Relaxed point defects in Pb8Zr5Ti3O24 (Pm)

Each is one defect in a periodic cell, named by the atoms that it adds and removes. Nearby atoms may have rearranged, and its site needn't be the most stable one. Unless it was free, the lattice is the bulk crystal's, which may come from another functional.

One interstitial Ni atom (NiO48Pb16Ti6Zr10), loosely relaxed in r2SCAN:
81
Lattice="8.1863 -8.0968 -0.0082 -8.1863 -8.0968 0.0082 -8.0481 0 -8.4191" pbc="T T T"
Pb -3.906 -10.168 -8.271
Pb -8.06 -10.069 -8.345
Pb -12.179 -6 -8.293
Pb -8.069 -6.043 -8.306
Pb -4.016 -5.997 -8.308
Pb -8.03 -2.109 -8.345
Pb -12.12 -10.164 -8.247
O -10.041 -10.109 -6.911
O -1.915 -10.141 -6.934
O -3.816 -12.266 -6.722
O -12.01 -7.949 -6.748
O -3.728 -7.91 -6.747
O -5.852 -5.982 -6.702
O -3.782 -4.189 -6.731
O -7.853 -8.305 -6.556
O -7.761 -3.868 -6.559
O -5.8 -14.054 -6.545
O -5.484 -10.14 -6.536
O -9.662 -6.058 -6.478
O -5.497 -2.103 -6.528
Ni -7.658 -13.861 -6.367
Zr -9.937 -12.127 -6.382
O -7.761 -11.789 -6.422
O 0.316 -8.789 -6.437
Zr -14.151 -8.061 -6.385
Zr -9.985 -8.084 -6.372
Zr -5.845 -8.07 -6.386
Zr -1.686 -8.083 -6.41
Zr -9.979 -4.031 -6.362
Ti -5.851 -12.064 -6.281
O -1.39 -6.058 -6.35
Ti -5.888 -4.024 -6.348
O -5.681 -12.088 -4.477
O -5.72 -4.094 -4.544
O -1.743 -11.855 -4.387
O -9.989 -8.354 -4.385
O -1.716 -8.372 -4.385
O 2.461 -8.073 -4.398
O -5.698 -8.027 -4.391
O -1.767 -3.75 -4.392
Pb -4.177 -2.037 -4.167
Pb -8.059 -10.162 -4.053
Pb -4.135 -10.098 -4.084
Pb 0.123 -10.051 -4.11
Pb -4.155 -14.207 -4
Pb -4.134 -6.065 -4.016
Pb -7.846 -6.043 -4.012
Pb 0.359 -6.102 -3.785
O -1.711 -14.16 -2.622
O -1.701 -6.064 -2.554
O 0.379 -12.239 -2.463
O -7.815 -7.993 -2.504
O -5.881 -10.081 -2.392
O 2.327 -10.126 -2.394
O 0.389 -8.05 -2.405
O -5.836 -6.042 -2.402
O 2.363 -6.019 -2.369
O 0.379 -4.058 -2.449
O -3.937 -4.039 -2.351
O -3.922 -12.082 -2.323
O -3.93 -8.083 -2.298
O 4.263 -8.072 -2.321
Zr -1.891 -12.122 -2.223
Zr -10.084 -8.1 -2.224
Zr -1.903 -8.092 -2.195
Zr -1.906 -4.036 -2.224
O -1.563 -2.013 -2.175
Ti -5.933 -12.091 -2.069
O -1.561 -10.113 -2.124
Ti 2.26 -8.196 -2.089
Ti -5.954 -8.143 -2.118
Ti -5.947 -4.01 -2.071
Pb 0.069 -14.187 -0.437
O 2.241 -12.12 -0.295
O 2.256 -8.164 -0.281
O -6.041 -8.086 -0.282
O 2.27 -3.964 -0.292
O -1.63 -12.368 -0.203
O -1.648 -7.896 -0.201
O 6.619 -7.87 -0.221
O -1.691 -4.245 -0.207

One interstitial Ni atom (NiO48Pb16Ti6Zr10, charge +1, atomic moments summing to 1 μB), loosely relaxed in r2SCAN:
81
Lattice="8.1863 -8.0968 -0.0082 -8.1863 -8.0968 0.0082 -8.0481 0 -8.4191" pbc="T T T"
Pb -7.876 -13.615 -8.373
Pb -8.116 -9.984 -8.409
Pb -8.1 -6.171 -8.373
Pb -12.109 -10.211 -8.233
Pb -3.848 -10.149 -8.192
Pb -12.1 -5.965 -8.223
Pb -3.834 -6.022 -8.186
O -9.892 -10.099 -6.772
O -1.717 -10.14 -6.78
O -11.958 -8.057 -6.789
O -3.75 -8.071 -6.765
O -3.803 -12.151 -6.685
O 0.366 -8.105 -6.747
O -9.859 -6.061 -6.685
O -1.693 -6.024 -6.683
O -3.801 -4.032 -6.689
O -5.72 -14.058 -6.634
O -7.849 -8.09 -6.621
O -5.656 -5.987 -6.578
O -5.675 -2.099 -6.602
O -7.736 -12.084 -6.542
O -5.627 -10.174 -6.548
O -7.738 -4.043 -6.543
Zr -14.023 -8.081 -6.421
Zr -5.849 -8.083 -6.39
Zr -1.693 -8.083 -6.443
Zr -9.943 -12.113 -6.331
Ti -5.846 -12.107 -6.292
Zr -9.952 -8.086 -6.34
Ti -5.852 -4.056 -6.304
Zr -9.94 -4.041 -6.329
O -5.727 -12.118 -4.489
O -5.73 -4.054 -4.498
O -1.682 -12.015 -4.365
O -9.975 -8.16 -4.373
O -5.731 -8.057 -4.382
O -1.577 -8.145 -4.416
O 2.463 -8.07 -4.44
O -1.673 -3.978 -4.363
Pb -4.181 -10.162 -4.109
Pb -4.188 -6.032 -4.101
Pb -4.173 -1.964 -4.071
Pb -4.132 -14.233 -4.036
Pb 0.211 -10.07 -3.998
Pb 0.271 -6.099 -3.974
Pb -7.96 -10.16 -3.941
Pb -7.904 -6.03 -3.925
O -1.684 -14.141 -2.474
O -5.87 -10.085 -2.457
O 0.417 -8.051 -2.459
O -5.85 -6.054 -2.457
O 0.389 -12.21 -2.423
O -3.926 -12.064 -2.384
O 2.313 -10.117 -2.428
O -3.903 -8.083 -2.381
O 4.242 -8.089 -2.384
O -7.826 -8.049 -2.417
O -1.539 -6.062 -2.415
O 2.348 -6.039 -2.419
O -3.933 -4.052 -2.384
O 0.404 -3.999 -2.431
O -1.482 -10.094 -2.308
Zr -1.888 -8.078 -2.278
O -1.591 -2.026 -2.341
Zr -1.897 -12.121 -2.239
Zr -10.091 -8.086 -2.223
Ti -5.869 -8.106 -2.191
Zr -1.912 -4.048 -2.244
Ti -5.91 -12.178 -2.097
Ti 2.257 -8.104 -2.08
Ti -5.918 -4.003 -2.099
Ni -7.888 -8.072 -0.387
O 2.29 -12.144 -0.32
O -5.892 -8.091 -0.338
O 2.249 -8.101 -0.285
O -1.586 -8.045 -0.26
O 2.297 -4 -0.317
O -1.68 -12.108 -0.211
O 6.467 -8.032 -0.245
O -1.674 -4.125 -0.213
Pb 0.131 -2.542 0.001

One interstitial Ni atom (NiO48Pb16Ti6Zr10, charge +3, atomic moments summing to 1 μB), loosely relaxed in r2SCAN:
81
Lattice="8.1863 -8.0968 -0.0082 -8.1863 -8.0968 0.0082 -8.0481 0 -8.4191" pbc="T T T"
Pb -8.093 -9.967 -8.418
Pb -8.075 -6.196 -8.388
Pb -7.948 -2.574 -8.402
Pb -7.893 -13.581 -8.332
Pb -12.11 -10.2 -8.23
Pb -3.876 -10.149 -8.202
Pb -12.101 -5.971 -8.223
Pb -3.879 -6.021 -8.202
O 0.395 -8.099 -6.902
O -9.898 -10.104 -6.774
O -1.693 -10.133 -6.787
O -11.961 -8.06 -6.811
O -3.734 -8.068 -6.787
O -3.802 -12.14 -6.698
O -9.868 -6.056 -6.701
O -1.654 -6.03 -6.703
O -3.802 -4.046 -6.705
O -5.704 -14.066 -6.615
O -7.731 -12.118 -6.585
O -7.843 -8.089 -6.631
O -5.661 -5.987 -6.581
O -7.739 -4.006 -6.595
O -5.656 -2.09 -6.58
O -5.629 -10.174 -6.546
Zr -13.984 -8.079 -6.383
Zr -9.936 -8.085 -6.352
Zr -5.855 -8.083 -6.377
Zr -1.706 -8.082 -6.43
Zr -9.956 -12.115 -6.333
Ti -5.828 -12.113 -6.304
Zr -9.947 -4.042 -6.327
Ti -5.845 -4.046 -6.324
O -5.727 -12.115 -4.497
O -5.739 -4.055 -4.512
O -1.663 -12.038 -4.366
O -9.87 -8.147 -4.369
O -1.534 -8.131 -4.431
O 2.42 -8.074 -4.417
O -1.649 -3.979 -4.368
O -5.779 -8.057 -4.347
Pb -4.172 -10.215 -4.112
Pb -4.191 -5.976 -4.108
Pb -4.209 -2.013 -4.055
Pb -4.16 -14.178 -4.013
Pb -7.983 -10.194 -3.954
Pb 0.214 -10.081 -3.99
Pb 0.266 -6.098 -3.971
Pb -7.926 -6.009 -3.925
O -1.709 -14.146 -2.478
O -5.858 -10.078 -2.47
O -5.843 -6.054 -2.471
O 0.38 -12.227 -2.415
O -3.933 -12.066 -2.376
O 2.298 -10.132 -2.41
O 0.403 -8.052 -2.427
O 4.228 -8.093 -2.362
O -1.546 -6.058 -2.412
O 2.334 -6.026 -2.396
O -3.943 -4.056 -2.382
O 0.396 -3.977 -2.418
O -1.613 -2.024 -2.356
O -1.496 -10.1 -2.319
Zr -10.131 -8.09 -2.287
Ti -5.813 -8.111 -2.265
O -3.911 -8.08 -2.333
Zr -1.871 -8.078 -2.268
Zr -1.917 -4.044 -2.256
Zr -1.899 -12.126 -2.245
O -7.838 -8.039 -2.223
Ti -5.927 -12.162 -2.083
Ti 2.241 -8.108 -2.067
Ti -5.936 -4.026 -2.086
O -6.01 -8.085 -0.351
O 2.246 -12.177 -0.3
Ni -7.881 -8.062 -0.338
O -1.595 -8.05 -0.256
O 2.252 -8.1 -0.27
O 6.632 -8.041 -0.28
O 2.256 -3.967 -0.298
O -1.603 -12.134 -0.21
O -1.609 -4.087 -0.218

One interstitial Ni atom (NiO48Pb16Ti6Zr10, charge +4), loosely relaxed in HSE06:
81
Lattice="8.1863 -8.0968 -0.0082 -8.1863 -8.0968 0.0082 -8.0481 0 -8.4191" pbc="T T T"
Pb -7.996 -10.296 -8.385
Pb -4.114 -10.033 -8.378
Pb -8.024 -6.004 -8.378
Pb -8.041 -1.928 -8.381
Pb -12.31 -10.299 -8.314
Pb -3.95 -5.993 -8.224
Pb -7.956 -14.128 -8.062
O -3.861 -11.937 -6.724
O -5.931 -10.153 -6.726
O -3.764 -8.281 -6.687
O -9.965 -6.052 -6.749
O -1.741 -6.055 -6.735
O -5.945 -2.183 -6.68
O -5.597 -14.108 -6.614
O -7.725 -12.301 -6.601
O -11.963 -8.429 -6.639
Zr -10.003 -8.172 -6.558
O 0.358 -7.928 -6.638
O -3.795 -3.894 -6.642
O -1.31 -10.142 -6.456
Zr -10.083 -3.969 -6.532
Zr -9.968 -12.115 -6.355
O -9.442 -10.116 -6.444
Zr -14.02 -8.125 -6.398
Zr -1.762 -8.114 -6.382
O -5.423 -6.006 -6.438
Ti -5.867 -12.107 -6.341
Zr -5.821 -8.087 -6.319
O -7.815 -7.579 -6.303
O -7.724 -4.522 -6.263
Ti -5.813 -4.069 -6.182
Pb -8.516 -6.047 -4.861
O -5.731 -12.038 -4.566
O -1.718 -12.489 -4.464
O -9.87 -7.726 -4.452
O -5.6 -8.223 -4.359
O 2.455 -8.212 -4.424
O -1.6 -8.02 -4.366
O -1.584 -4.128 -4.368
O -5.624 -3.954 -4.437
Pb -4.145 -14.159 -4.117
Pb -7.956 -10.263 -4.089
Pb 0.227 -9.972 -4.105
Pb -4.148 -6.122 -4.065
Pb -4.119 -10.162 -4.044
Pb 0.156 -6.08 -4.023
Pb -4.119 -1.875 -4.043
O -1.57 -10.16 -2.523
Ni -7.711 -6.082 -2.455
O 2.307 -6.076 -2.465
O 0.432 -4.007 -2.463
O -1.566 -1.991 -2.531
O 0.441 -12.32 -2.449
O -3.883 -12.236 -2.401
O 0.429 -8.143 -2.446
O 4.314 -8.042 -2.394
O -7.731 -7.938 -2.391
O -5.879 -6.084 -2.432
O -5.778 -10.129 -2.322
O 2.394 -10.143 -2.331
O -3.853 -8.046 -2.307
O -3.865 -4.132 -2.31
O -1.37 -14.168 -2.227
Zr -1.863 -12.141 -2.207
Zr -10.037 -8.1 -2.182
Zr -1.827 -8.113 -2.202
O -1.5 -6.071 -2.245
Zr -1.841 -4.035 -2.234
Ti -5.941 -12.227 -2.084
Ti -5.826 -8.231 -2.112
Ti 2.239 -8.001 -2.106
Ti -5.839 -3.929 -2.144
O 2.351 -12.186 -0.365
O -5.816 -8.098 -0.298
O 2.29 -7.99 -0.297
O 2.303 -4.189 -0.33
O -1.697 -11.994 -0.194
O 6.485 -8.284 -0.213
O -1.526 -8.234 -0.177
O -1.555 -3.918 -0.175
Pb -4.269 -5.946 -0.022

One interstitial Ni atom (NiO48Pb16Ti6Zr10, charge +3, atomic moments summing to 1 μB), loosely relaxed in HSE06:
81
Lattice="8.1863 -8.0968 -0.0082 -8.1863 -8.0968 0.0082 -8.0481 0 -8.4191" pbc="T T T"
Pb -8.118 -9.961 -8.409
Pb -8.101 -6.199 -8.382
Pb -7.982 -2.58 -8.383
Pb -7.933 -13.573 -8.324
Pb -12.106 -10.205 -8.207
Pb -3.876 -10.152 -8.176
Pb -12.101 -5.969 -8.204
Pb -3.884 -6.017 -8.179
O 0.402 -8.094 -6.91
O -9.888 -10.104 -6.761
O -1.682 -10.135 -6.777
O -11.956 -8.06 -6.803
O -3.729 -8.069 -6.782
O -3.794 -12.137 -6.705
O -9.856 -6.056 -6.697
O -1.647 -6.027 -6.703
O -3.794 -4.045 -6.712
O -5.683 -14.065 -6.616
O -7.725 -12.132 -6.596
O -5.629 -10.174 -6.558
O -7.838 -8.092 -6.644
O -5.661 -5.989 -6.589
O -7.733 -3.995 -6.603
O -5.645 -2.091 -6.589
Zr -13.982 -8.08 -6.388
Zr -5.853 -8.084 -6.369
Zr -1.697 -8.08 -6.433
Zr -9.955 -12.114 -6.333
Ti -5.831 -12.114 -6.305
Zr -9.933 -8.084 -6.348
Zr -9.945 -4.045 -6.328
Ti -5.85 -4.046 -6.323
O -5.723 -12.111 -4.525
O -5.736 -4.056 -4.54
O -1.663 -12.05 -4.37
O -9.87 -8.139 -4.371
O -5.775 -8.056 -4.357
O -1.525 -8.128 -4.438
O 2.422 -8.073 -4.434
O -1.649 -3.977 -4.371
Pb -4.187 -10.219 -4.102
Pb -4.205 -5.975 -4.094
Pb -4.183 -14.192 -4.006
Pb 0.216 -10.08 -3.965
Pb -4.229 -2.001 -4.045
Pb -7.985 -10.198 -3.931
Pb 0.265 -6.101 -3.943
Pb -7.924 -6.006 -3.894
O -1.704 -14.143 -2.467
O -5.854 -10.072 -2.473
O -5.843 -6.053 -2.477
O 0.388 -12.221 -2.418
O -3.934 -12.067 -2.388
O 2.301 -10.133 -2.409
O 0.412 -8.054 -2.423
O 4.232 -8.09 -2.365
O -1.555 -6.059 -2.416
O 2.335 -6.023 -2.398
O -3.943 -4.053 -2.391
O 0.406 -3.975 -2.425
O -1.62 -2.026 -2.366
Zr -1.903 -12.126 -2.254
O -1.509 -10.097 -2.332
Zr -10.128 -8.088 -2.292
Ti -5.807 -8.118 -2.261
O -3.913 -8.079 -2.339
Zr -1.875 -8.077 -2.277
Zr -1.922 -4.046 -2.264
O -7.832 -8.043 -2.216
Ti -5.929 -12.165 -2.071
Ti 2.243 -8.11 -2.055
Ti -5.938 -4.027 -2.071
O -6.011 -8.082 -0.365
O 2.247 -12.184 -0.315
Ni -7.875 -8.06 -0.341
O -1.589 -8.054 -0.268
O 2.256 -8.098 -0.283
O 6.648 -8.049 -0.288
O 2.258 -3.969 -0.315
O -1.606 -12.134 -0.22
O -1.608 -4.08 -0.229

One interstitial Ni atom (NiO48Pb16Ti6Zr10, charge +2), loosely relaxed in HSE06:
81
Lattice="8.1863 -8.0968 -0.0082 -8.1863 -8.0968 0.0082 -8.0481 0 -8.4191" pbc="T T T"
Pb -7.903 -13.556 -8.365
Pb -8.134 -9.968 -8.406
Pb -8.114 -6.202 -8.373
Pb -12.097 -10.234 -8.203
Pb -3.858 -10.169 -8.165
Pb -3.864 -6.002 -8.163
Pb -12.086 -5.94 -8.195
O 0.398 -8.099 -6.911
O -9.892 -10.095 -6.753
O -1.686 -10.143 -6.768
O -11.96 -8.062 -6.794
O -3.724 -8.067 -6.769
O -3.794 -12.144 -6.684
O -9.871 -6.064 -6.698
O -1.648 -6.018 -6.701
O -3.792 -4.034 -6.686
O -5.706 -14.052 -6.631
O -7.726 -12.073 -6.561
O -7.842 -8.085 -6.647
O -5.647 -5.989 -6.573
O -7.735 -4.052 -6.566
O -5.668 -2.104 -6.603
O -5.617 -10.17 -6.544
Zr -1.679 -8.081 -6.459
Zr -13.997 -8.078 -6.421
Zr -5.844 -8.083 -6.37
Zr -9.943 -12.114 -6.327
Ti -5.85 -12.108 -6.293
Zr -9.943 -8.083 -6.335
Ti -5.863 -4.053 -6.305
Zr -9.936 -4.044 -6.321
O -5.728 -12.116 -4.512
O 2.43 -8.072 -4.461
O -5.739 -4.051 -4.522
O -1.664 -12.053 -4.365
O -9.891 -8.134 -4.367
O -5.772 -8.058 -4.366
O -1.525 -8.123 -4.446
O -1.646 -3.981 -4.367
Pb -4.196 -10.197 -4.1
Pb -4.213 -5.997 -4.092
Pb -4.221 -1.976 -4.059
Pb -4.177 -14.212 -4.023
Pb 0.209 -10.075 -3.971
Pb 0.257 -6.107 -3.954
Pb -7.98 -10.203 -3.916
Pb -7.919 -6.003 -3.882
O -5.86 -10.084 -2.468
O -5.848 -6.051 -2.466
O -1.686 -14.138 -2.447
O 0.392 -12.2 -2.41
O -3.933 -12.077 -2.41
O 2.309 -10.12 -2.426
O -3.915 -8.081 -2.358
O 0.417 -8.052 -2.433
O 4.24 -8.089 -2.382
O -1.559 -6.063 -2.425
O 2.343 -6.035 -2.415
O -3.941 -4.047 -2.412
O 0.407 -3.997 -2.416
O -1.611 -2.032 -2.354
O -1.512 -10.093 -2.343
Zr -10.109 -8.088 -2.263
Zr -1.888 -8.078 -2.29
O -7.827 -8.049 -2.255
Zr -1.925 -4.047 -2.254
Zr -1.907 -12.123 -2.246
Ti -5.837 -8.114 -2.227
Ti -5.915 -12.18 -2.081
Ti 2.248 -8.102 -2.057
Ti -5.922 -4.002 -2.079
Ni -7.884 -8.073 -0.363
O -6 -8.091 -0.367
O 2.297 -12.131 -0.328
O -1.593 -8.055 -0.275
O 2.257 -8.093 -0.287
O 6.618 -8.049 -0.281
O 2.303 -4.015 -0.327
O -1.676 -12.087 -0.215
O -1.677 -4.118 -0.223
Pb 0.108 -2.605 0

One interstitial Ni atom (NiO48Pb16Ti6Zr10, charge +1, atomic moments summing to 1 μB), loosely relaxed in HSE06:
81
Lattice="8.1863 -8.0968 -0.0082 -8.1863 -8.0968 0.0082 -8.0481 0 -8.4191" pbc="T T T"
Pb -7.899 -13.59 -8.364
Pb -8.139 -9.972 -8.407
Pb -8.123 -6.182 -8.37
Pb -7.94 -2.562 -8.407
Pb -12.113 -10.219 -8.211
Pb -3.841 -10.15 -8.164
Pb -12.107 -5.96 -8.202
Pb -3.828 -6.02 -8.158
O -9.886 -10.098 -6.768
O -1.701 -10.147 -6.777
O -11.952 -8.056 -6.778
O -3.748 -8.073 -6.751
O -3.793 -12.152 -6.689
O 0.372 -8.104 -6.729
O -9.85 -6.062 -6.687
O -1.68 -6.018 -6.684
O -3.793 -4.028 -6.693
O -5.709 -14.056 -6.642
O -7.729 -12.097 -6.558
O -5.628 -10.177 -6.557
O -7.849 -8.094 -6.633
O -5.657 -5.985 -6.584
O -7.733 -4.03 -6.559
O -5.669 -2.099 -6.614
Zr -14.019 -8.081 -6.433
Zr -5.848 -8.082 -6.387
Zr -1.682 -8.082 -6.45
Zr -9.942 -12.109 -6.325
Ti -5.849 -12.106 -6.292
Zr -9.952 -8.086 -6.33
Ti -5.858 -4.056 -6.302
Zr -9.939 -4.047 -6.322
O -5.727 -12.116 -4.516
O 2.473 -8.07 -4.462
O -5.732 -4.054 -4.524
O -1.677 -12.026 -4.368
O -9.967 -8.15 -4.371
O -5.728 -8.057 -4.396
O -1.58 -8.146 -4.422
O -1.671 -3.976 -4.367
Pb -4.201 -10.154 -4.099
Pb -4.206 -6.04 -4.09
Pb -4.193 -1.947 -4.063
Pb -4.153 -14.253 -4.028
Pb 0.205 -10.068 -3.979
Pb 0.272 -6.101 -3.952
Pb -7.963 -10.153 -3.909
Pb -7.905 -6.036 -3.89
O -1.672 -14.139 -2.453
O -5.867 -10.079 -2.464
O 0.428 -8.052 -2.461
O -5.847 -6.055 -2.464
O 0.398 -12.21 -2.421
O -3.927 -12.069 -2.396
O 2.314 -10.118 -2.433
O -3.903 -8.083 -2.394
O 4.245 -8.09 -2.392
O -7.809 -8.049 -2.425
O -1.547 -6.063 -2.42
O 2.348 -6.037 -2.426
O -3.933 -4.046 -2.395
O 0.413 -3.999 -2.436
Zr -1.904 -12.123 -2.253
O -1.495 -10.095 -2.317
Zr -1.892 -8.078 -2.292
Zr -1.917 -4.046 -2.259
O -1.588 -2.029 -2.332
Zr -10.085 -8.084 -2.214
Ti -5.866 -8.108 -2.179
Ti -5.91 -12.179 -2.087
Ti 2.257 -8.106 -2.067
Ti -5.917 -4.002 -2.088
Ni -7.904 -8.07 -0.376
O -5.872 -8.089 -0.358
O 2.29 -12.149 -0.339
O 2.255 -8.098 -0.297
O -1.586 -8.048 -0.272
O 2.297 -4 -0.338
O -1.671 -12.113 -0.219
O 6.439 -8.037 -0.24
O -1.661 -4.117 -0.223

One interstitial Ni atom (NiO48Pb16Ti6Zr10), relaxed in HSE06:
81
Lattice="8.1863 -8.0968 -0.0082 -8.1863 -8.0968 0.0082 -8.0481 0 -8.4191" pbc="T T T"
Pb -8.068 -10.071 -8.33
Pb -12.178 -5.998 -8.26
Pb -8.117 -6.049 -8.323
Pb -3.992 -5.997 -8.267
Pb -8.034 -2.121 -8.318
Pb -12.103 -10.172 -8.212
Pb -3.887 -10.177 -8.235
O -10.017 -10.106 -6.891
O -1.893 -10.147 -6.913
O -3.816 -12.257 -6.724
O -12.007 -7.959 -6.738
O -3.724 -7.927 -6.744
O -5.823 -5.98 -6.693
O -3.76 -4.174 -6.733
O -5.499 -10.141 -6.557
O -7.85 -8.283 -6.59
O -7.757 -3.88 -6.578
O -5.511 -2.106 -6.551
O -5.821 -14.047 -6.545
O 0.32 -8.787 -6.461
O -9.682 -6.057 -6.501
Ni -7.679 -13.909 -6.358
Zr -9.92 -12.125 -6.374
O -7.746 -11.784 -6.445
Zr -14.149 -8.064 -6.389
Zr -9.979 -8.085 -6.369
Zr -5.843 -8.067 -6.397
Zr -1.676 -8.088 -6.404
O -1.406 -6.06 -6.373
Zr -9.976 -4.034 -6.356
Ti -5.865 -12.052 -6.278
Ti -5.895 -4.028 -6.349
O -5.724 -4.078 -4.57
O -5.694 -12.067 -4.506
O -1.72 -11.876 -4.39
O -1.691 -8.352 -4.387
O -9.957 -8.326 -4.383
O 2.457 -8.08 -4.421
O -5.704 -8.034 -4.412
O -1.73 -3.771 -4.388
Pb -4.169 -10.09 -4.068
Pb 0.114 -10.05 -4.081
Pb -4.215 -2.032 -4.15
Pb -4.174 -14.214 -3.982
Pb -8.059 -10.169 -4.015
Pb -4.161 -6.076 -4.005
Pb -7.855 -6.047 -3.967
Pb 0.357 -6.098 -3.758
O -1.7 -14.158 -2.592
O 0.386 -12.217 -2.469
O -7.805 -8.006 -2.487
O -1.688 -6.062 -2.528
O -5.873 -10.079 -2.385
O 2.327 -10.12 -2.393
O 0.399 -8.049 -2.396
O -5.847 -6.039 -2.426
O 2.364 -6.011 -2.388
O -3.939 -4.038 -2.37
O 0.392 -4.044 -2.437
O -3.919 -12.08 -2.348
O -3.929 -8.076 -2.323
O 4.261 -8.074 -2.349
Zr -1.89 -12.119 -2.232
O -1.567 -10.109 -2.152
Zr -10.088 -8.103 -2.232
Zr -1.908 -8.089 -2.206
Zr -1.913 -4.036 -2.232
O -1.58 -2.015 -2.196
Ti -5.93 -12.094 -2.052
Ti 2.258 -8.2 -2.074
Ti -5.958 -8.146 -2.103
Ti -5.953 -4.012 -2.063
Pb 0.029 -14.193 -0.43
O 2.252 -12.133 -0.317
O -6.021 -8.076 -0.295
O 2.275 -8.149 -0.295
O 2.292 -3.981 -0.304
O -1.63 -12.345 -0.213
O -1.665 -7.904 -0.21
O 6.606 -7.88 -0.231
O -1.705 -4.239 -0.213

One interstitial N atom (NO48Pb16Ti6Zr10, charge -3), loosely relaxed in r2SCAN:
81
Lattice="8.1863 -8.0968 -0.0082 -8.1863 -8.0968 0.0082 -8.0481 0 -8.4191" pbc="T T T"
Pb -8.089 -14.196 -8.325
Pb -7.95 -10.356 -8.287
Pb -3.963 -10.218 -8.311
Pb -12.117 -6.125 -8.295
Pb -12.201 -10.192 -8.227
Pb -4.025 -6.024 -8.22
O -9.922 -10.179 -6.827
O -3.836 -4.079 -6.753
O -5.826 -14.109 -6.652
O -3.858 -12.17 -6.673
O -5.806 -10.245 -6.678
O -1.713 -10.157 -6.747
O -12.01 -8.212 -6.684
O -7.911 -8.214 -6.664
O -3.832 -8.073 -6.726
O -1.705 -6.085 -6.689
O -7.789 -12.133 -6.623
O 0.27 -8.105 -6.611
O -9.869 -6.104 -6.58
O -5.778 -6.035 -6.588
O -5.77 -2.129 -6.627
Zr -9.967 -8.151 -6.359
Zr -5.93 -8.156 -6.423
Zr -14.119 -8.105 -6.415
Zr -1.809 -8.132 -6.354
O -7.794 -4.05 -6.418
Zr -9.99 -12.171 -6.339
Ti -5.858 -12.198 -6.328
Zr -9.993 -4.083 -6.312
Ti -5.945 -4.069 -6.302
O -5.748 -12.205 -4.537
O -5.652 -4.039 -4.486
O -1.832 -12.09 -4.351
O -10.033 -8.346 -4.362
O -5.796 -8.306 -4.424
O -1.851 -8.092 -4.367
O 2.402 -7.984 -4.427
O -1.873 -4.009 -4.347
Pb -4.128 -1.85 -4.162
Pb -4.178 -6.305 -4.099
Pb -4.18 -14.201 -3.976
Pb -4.186 -10.14 -3.965
Pb 0.273 -10.25 -3.923
Pb -7.91 -10.168 -3.865
Pb 0.286 -6.091 -3.91
Pb -7.847 -5.986 -3.916
O 0.377 -12.135 -2.551
O 2.121 -10.019 -2.519
O -7.865 -8.229 -2.464
O 0.325 -8.057 -2.452
N -6.047 -6.153 -2.495
O 0.373 -4.102 -2.459
O -1.567 -14.219 -2.389
O -5.882 -10.271 -2.393
O -3.95 -8.197 -2.388
O 4.245 -8.089 -2.388
O 2.292 -6.072 -2.418
O -3.927 -12.227 -2.294
O -1.598 -10.135 -2.282
O -1.402 -6.092 -2.329
Zr -1.866 -12.181 -2.209
Zr -10.065 -8.151 -2.211
Zr -1.89 -8.109 -2.207
Ti -5.583 -4.129 -2.178
Zr -2.067 -4.089 -2.231
O -3.884 -2.98 -2.231
O -1.421 -2.079 -2.179
Ti 2.185 -8.168 -2.127
Ti -6.002 -7.988 -2.125
O -3.824 -5.241 -2.114
Ti -5.984 -12.179 -2.017
O 2.388 -12.114 -0.41
O -5.937 -8.092 -0.268
O 2.249 -8.146 -0.307
O -1.636 -12.247 -0.204
O 6.503 -8.1 -0.221
O -1.822 -7.93 -0.206
O -1.679 -4.142 -0.179
O 2.212 -4.109 -0.236
Pb -0.161 -6.087 -0.006
Pb -0.119 -2.072 0.001

One interstitial N atom (NO48Pb16Ti6Zr10, charge -1), loosely relaxed in r2SCAN:
81
Lattice="8.1863 -8.0968 -0.0082 -8.1863 -8.0968 0.0082 -8.0481 0 -8.4191" pbc="T T T"
Pb -8.098 -10.097 -8.41
Pb -8.093 -6.082 -8.388
Pb -12.023 -10.266 -8.267
Pb -12.095 -6.013 -8.308
Pb -3.921 -10.188 -8.214
Pb -3.871 -5.997 -8.196
O -11.924 -8.094 -6.911
O -1.629 -10.104 -6.755
O -3.754 -8.127 -6.82
O -1.803 -6.063 -6.754
O -3.769 -12.016 -6.679
O -9.802 -10.115 -6.684
O -9.821 -6.043 -6.687
O -3.767 -4.042 -6.717
O -5.721 -10.174 -6.625
O 0.364 -7.928 -6.573
O -5.632 -5.986 -6.592
O -7.726 -4.028 -6.555
O -7.728 -12.21 -6.523
Zr -14.012 -8.078 -6.496
O -7.837 -8.036 -6.519
O -5.597 -2.095 -6.451
O -5.501 -14.039 -6.43
Zr -9.879 -12.153 -6.36
Zr -9.932 -8.082 -6.376
Zr -5.844 -8.088 -6.396
Zr -1.722 -8.087 -6.38
Zr -9.926 -4.026 -6.355
Ti -5.883 -4.006 -6.364
Ti -5.875 -12.152 -6.335
O -5.692 -12.093 -4.516
O 2.596 -8.069 -4.48
O -5.69 -4.04 -4.537
O -1.702 -12.059 -4.378
O -10.051 -8.081 -4.389
O -1.728 -8.089 -4.384
O -5.657 -8.049 -4.39
O -1.72 -4.074 -4.378
Pb -4.189 -14.2 -4.16
Pb -4.177 -5.963 -4.189
Pb -4.2 -1.993 -4.168
Pb -4.151 -10.207 -4.113
Pb -7.87 -10.136 -3.956
Pb 0.28 -10.111 -3.954
Pb 0.318 -6.088 -3.954
Pb -7.891 -6.04 -3.975
O -5.879 -10.164 -2.57
O -7.784 -8.083 -2.571
O -5.872 -5.974 -2.594
O 0.407 -12.107 -2.491
O 0.448 -8.072 -2.54
O 2.351 -6.035 -2.453
O 0.411 -4.039 -2.483
O -1.536 -14.149 -2.36
O -3.898 -12.058 -2.36
O 2.338 -10.104 -2.449
O -3.914 -4.059 -2.367
O -1.477 -10.093 -2.327
O -3.909 -8.096 -2.256
O 4.276 -8.081 -2.289
O -1.493 -6.068 -2.331
Zr -1.887 -4.054 -2.26
O -1.513 -2.025 -2.333
Zr -1.861 -12.129 -2.23
Zr -10.072 -8.089 -2.25
Ti -5.906 -8.064 -2.169
Zr -1.894 -8.08 -2.25
Ti -5.915 -12.117 -2.092
Ti 2.292 -8.087 -2.086
Ti -5.915 -4.049 -2.093
N -6.032 -7.37 -0.354
O 2.312 -12.218 -0.315
O -6.018 -8.813 -0.307
O 2.208 -8.08 -0.296
O 6.655 -8.086 -0.262
O 2.307 -3.962 -0.308
O -1.694 -12.031 -0.214
O -1.505 -8.091 -0.239
O -1.623 -4.056 -0.225
Pb -0.091 -2.109 -0.077
Pb 0.001 -14.229 -0.03
